Relaxed crystal structures

Dy3CoGaSe7 (P63), relaxed in r2SCAN:
{"group": "P6_3", "cell": {"a": 10.001, "c": 6.451}, "sites": [["Dy", "6c", 0.1589, 0.3766, 0], ["Co", "2a", 0, 0, 0.3179], ["Ga", "2b", "1/3", "2/3", 0.4235], ["Se", "2b", "1/3", "2/3", 0.7927], ["Se", "6c", 0.0849, 0.5642, 0.2662], ["Se", "6c", 0.1066, 0.2399, 0.5929]]}

La3MnGaSe7 (P63), relaxed in r2SCAN:
{"group": "P6_3", "cell": {"a": 10.626, "c": 6.41}, "sites": [["La", "6c", 0.147, 0.3753, 0], ["Mn", "2a", 0, 0, 0.2911], ["Ga", "2b", "1/3", "2/3", 0.4152], ["Se", "2b", "1/3", "2/3", 0.7854], ["Se", "6c", 0.094, 0.5748, 0.2696], ["Se", "6c", 0.0952, 0.2379, 0.552]]}

LiMn4GaSe6 (P63), relaxed in r2SCAN:
{"group": "P6_3", "cell": {"a": 7.125, "c": 13.398}, "sites": [["Li", "2a", 0, 0, 0], ["Ga", "2b", "1/3", "2/3", -0.0066], ["Mn", "2b", "1/3", "2/3", 0.4966], ["Mn", "6c", 0.3328, 0.0031, 0.2473], ["Se", "2a", 0, 0, 0.1879], ["Se", "2b", "1/3", "2/3", 0.1775], ["Se", "2b", "1/3", "2/3", 0.6837], ["Se", "6c", 0.3467, 0.0105, 0.4369]]}

LiMn4GaSe6 (P63), relaxed in HSE06:
{"group": "P6_3", "cell": {"a": 7.191, "c": 13.482}, "sites": [["Li", "2a", 0, 0, 0], ["Ga", "2b", "1/3", "2/3", -0.0062], ["Mn", "2b", "1/3", "2/3", 0.4972], ["Mn", "6c", 0.332, 0.0032, 0.2476], ["Se", "2a", 0, 0, 0.187], ["Se", "2b", "1/3", "2/3", 0.1772], ["Se", "2b", "1/3", "2/3", 0.6847], ["Se", "6c", 0.3483, 0.0126, 0.4382]]}

LiCo4GaSe6 (P63), relaxed in r2SCAN:
{"group": "P6_3", "cell": {"a": 6.853, "c": 12.959}, "sites": [["Li", "2a", 0, 0, 0], ["Ga", "2b", "1/3", "2/3", -0.0062], ["Co", "2b", "1/3", "2/3", 0.4995], ["Co", "6c", 0.3349, 0.0031, 0.2469], ["Se", "2a", 0, 0, 0.1933], ["Se", "2b", "1/3", "2/3", 0.1834], ["Se", "2b", "1/3", "2/3", 0.6843], ["Se", "6c", 0.3421, -0.0037, 0.4332]]}

Fe3GaSe6 (P63), relaxed in r2SCAN:
{"group": "P6_3", "cell": {"a": 6.727, "c": 12.64}, "sites": [["Ga", "2b", "1/3", "2/3", 0], ["Fe", "6c", 0.3334, 0.008, 0.2806], ["Se", "2a", 0, 0, 0.206], ["Se", "2b", "1/3", "2/3", 0.2064], ["Se", "2b", "1/3", "2/3", 0.7062], ["Se", "6c", 0.322, -0.0153, 0.4623]]}

FeGaS3 (P63mc), relaxed in r2SCAN:
{"group": "P6_3mc", "cell": {"a": 11.106, "c": 6.08}, "sites": [["Fe", "6c", 0.4491, 0.5509, 0], ["Ga", "6c", 0.1134, 0.8866, 0.0006], ["S", "6c", 0.1151, 0.8849, 0.6185], ["S", "6c", 0.2216, 0.7784, 0.1348], ["S", "6c", 0.4483, 0.5517, 0.6443]]}

Fe2Sc3Ga3S12 (P63), relaxed in r2SCAN:
{"group": "P6_3", "cell": {"a": 6.434, "c": 24.083}, "sites": [["Fe", "2a", 0, 0, 0.028], ["Fe", "2b", "1/3", "2/3", 0.028], ["Sc", "6c", 0.3401, 0.0068, 0.1828], ["Ga", "6c", 0.3328, 0.3346, 0.3391], ["S", "6c", 0.3185, 0.3333, 0.0026], ["S", "2a", 0, 0, 0.1291], ["S", "2b", "1/3", "2/3", 0.1291], ["S", "2b", "1/3", "2/3", 0.6294], ["S", "6c", 0.3304, 0.3339, 0.2463], ["S", "2a", 0, 0, 0.3769], ["S", "2b", "1/3", "2/3", 0.3784], ["S", "2b", "1/3", "2/3", 0.8765]]}

Fe2In3Ga3S12 (P63), relaxed in r2SCAN:
{"group": "P6_3", "cell": {"a": 6.526, "c": 24.097}, "sites": [["Fe", "2a", 0, 0, 0.028], ["Fe", "2b", "1/3", "2/3", 0.0279], ["In", "6c", 0.3419, 0.0083, 0.1823], ["Ga", "6c", 0.3324, 0.3347, 0.341], ["S", "6c", 0.313, 0.3333, 0.0045], ["S", "2a", 0, 0, 0.1291], ["S", "2b", "1/3", "2/3", 0.1289], ["S", "2b", "1/3", "2/3", 0.6268], ["S", "6c", 0.329, 0.334, 0.248], ["S", "2a", 0, 0, 0.3781], ["S", "2b", "1/3", "2/3", 0.3798], ["S", "2b", "1/3", "2/3", 0.8773]]}

Fe3Sc2Ga3Se12 (P63), relaxed in r2SCAN:
{"group": "P6_3", "cell": {"a": 6.687, "c": 25.939}, "sites": [["Fe", "6c", 0.3297, 0.3333, 0.0362], ["Sc", "2a", 0, 0, 0.1835], ["Sc", "2b", "1/3", "2/3", 0.1835], ["Ga", "6c", 0.328, -0.0053, 0.3262], ["Se", "2a", 0, 0, -0.0011], ["Se", "2b", "1/3", "2/3", -0.001], ["Se", "2b", "1/3", "2/3", 0.5015], ["Se", "6c", 0.3338, 0.3333, 0.1251], ["Se", "6c", 0.3512, 0.0179, 0.2369], ["Se", "6c", 0.336, 0.3334, 0.3681]]}

Fe3Sc2Ga3S12 (P63), relaxed in r2SCAN:
{"group": "P6_3", "cell": {"a": 6.384, "c": 24.724}, "sites": [["Fe", "6c", 0.3302, 0.3333, 0.036], ["Sc", "2a", 0, 0, 0.183], ["Sc", "2b", "1/3", "2/3", 0.183], ["Ga", "6c", 0.3297, -0.0037, 0.3261], ["S", "2a", 0, 0, 0.0008], ["S", "2b", "1/3", "2/3", 0.0009], ["S", "2b", "1/3", "2/3", 0.5034], ["S", "6c", 0.3284, 0.3333, 0.1241], ["S", "6c", 0.3443, 0.0109, 0.2376], ["S", "6c", 0.3353, 0.3334, 0.3661]]}

Y2Fe3Ga3Se12 (P63), relaxed in r2SCAN:
{"group": "P6_3", "cell": {"a": 6.794, "c": 26.223}, "sites": [["Fe", "6c", 0.3323, 0.3333, 0.033], ["Y", "2a", 0, 0, 0.1824], ["Y", "2b", "1/3", "2/3", 0.1824], ["Ga", "6c", 0.3283, -0.005, 0.3288], ["Se", "2a", 0, 0, -0.0013], ["Se", "2b", "1/3", "2/3", -0.0013], ["Se", "2b", "1/3", "2/3", 0.4987], ["Se", "6c", 0.3505, 0.3333, 0.1206], ["Se", "6c", 0.3586, 0.0252, 0.2407], ["Se", "6c", 0.3352, 0.3333, 0.3692]]}

Fe3Sc3Ga2Se12 (P63), relaxed in r2SCAN:
{"group": "P6_3", "cell": {"a": 6.702, "c": 25.656}, "sites": [["Ga", "2a", 0, 0, 0.0281], ["Ga", "2b", "1/3", "2/3", 0.028], ["Sc", "6c", 0.3424, 0.0089, 0.1833], ["Fe", "6c", 0.3329, 0.3332, 0.3375], ["Se", "6c", 0.3471, 0.3333, 0.0011], ["Se", "2a", 0, 0, 0.1277], ["Se", "2b", "1/3", "2/3", 0.1277], ["Se", "2b", "1/3", "2/3", 0.6273], ["Se", "6c", 0.3288, 0.3333, 0.2447], ["Se", "2a", 0, 0, 0.3718], ["Se", "2b", "1/3", "2/3", 0.3712], ["Se", "2b", "1/3", "2/3", 0.872]]}

Mn3FeGaSe6 (P63), relaxed in r2SCAN:
{"group": "P6_3", "cell": {"a": 7.006, "c": 13.121}, "sites": [["Ga", "2b", "1/3", "2/3", 0], ["Fe", "2b", "1/3", "2/3", 0.5005], ["Mn", "6c", 0.3217, 0.0041, 0.2537], ["Se", "2a", 0, 0, 0.1786], ["Se", "2b", "1/3", "2/3", 0.1852], ["Se", "2b", "1/3", "2/3", 0.6844], ["Se", "6c", 0.3427, -0.0022, 0.4443]]}

Co3FeGaSe6 (P63), relaxed in r2SCAN:
{"group": "P6_3", "cell": {"a": 6.757, "c": 12.753}, "sites": [["Ga", "2b", "1/3", "2/3", 0], ["Fe", "2b", "1/3", "2/3", 0.5029], ["Co", "6c", 0.3244, 0.0015, 0.2544], ["Se", "2a", 0, 0, 0.1874], ["Se", "2b", "1/3", "2/3", 0.1909], ["Se", "2b", "1/3", "2/3", 0.6927], ["Se", "6c", 0.3237, -0.004, 0.4419]]}

Mn3FeGaS6 (P63), relaxed in r2SCAN:
{"group": "P6_3", "cell": {"a": 6.694, "c": 12.489}, "sites": [["Ga", "2b", "1/3", "2/3", 0], ["Fe", "2b", "1/3", "2/3", 0.5016], ["Mn", "6c", 0.324, 0.0051, 0.2528], ["S", "2a", 0, 0, 0.1842], ["S", "2b", "1/3", "2/3", 0.1834], ["S", "2b", "1/3", "2/3", 0.6842], ["S", "6c", 0.356, -0.0021, 0.4417]]}

Mn3FeGaS6 (P63), relaxed in HSE06:
{"group": "P6_3", "cell": {"a": 6.812, "c": 12.62}, "sites": [["Ga", "2b", "1/3", "2/3", 0], ["Fe", "2b", "1/3", "2/3", 0.5007], ["Mn", "6c", 0.3234, 0.0031, 0.2502], ["S", "2a", 0, 0, 0.1854], ["S", "2b", "1/3", "2/3", 0.1813], ["S", "2b", "1/3", "2/3", 0.6824], ["S", "6c", 0.3687, -0.0011, 0.4405]]}

Mn3FeGaS6 (C2), relaxed in r2SCAN:
{"group": "C2", "cell": {"a": 5.401, "b": 15.835, "c": 5.511, "beta": 90.38}, "sites": [["Fe", "2b", 0, 0.5, 0.5], ["Ga", "2b", 0, 0.1609, 0.5], ["Mn", "2a", 0, 0.6606, 0], ["Mn", "2a", 0, 0.3408, 0], ["Mn", "2b", 0, 0.8409, 0.5], ["S", "4c", 0.2423, 0.0806, 0.2584], ["S", "4c", 0.757, 0.2479, 0.2545], ["S", "4c", 0.2427, 0.4251, 0.2552]]}

Mn3FeGaS6 (P3m1), relaxed in r2SCAN:
{"group": "P3m1", "cell": {"a": 3.67, "c": 18.205}, "sites": [["S", "1b", "1/3", "2/3", 0], ["Fe", "1a", 0, 0, 0.0463], ["S", "1a", 0, 0, 0.1672], ["Mn", "1c", "2/3", "1/3", 0.2387], ["S", "1b", "1/3", "2/3", 0.3221], ["Mn", "1a", 0, 0, 0.4049], ["S", "1c", "2/3", "1/3", 0.4853], ["Mn", "1b", "1/3", "2/3", 0.5697], ["S", "1a", 0, 0, 0.6426], ["Ga", "1a", 0, 0, 0.7634], ["S", "1c", "2/3", "1/3", 0.8178]]}
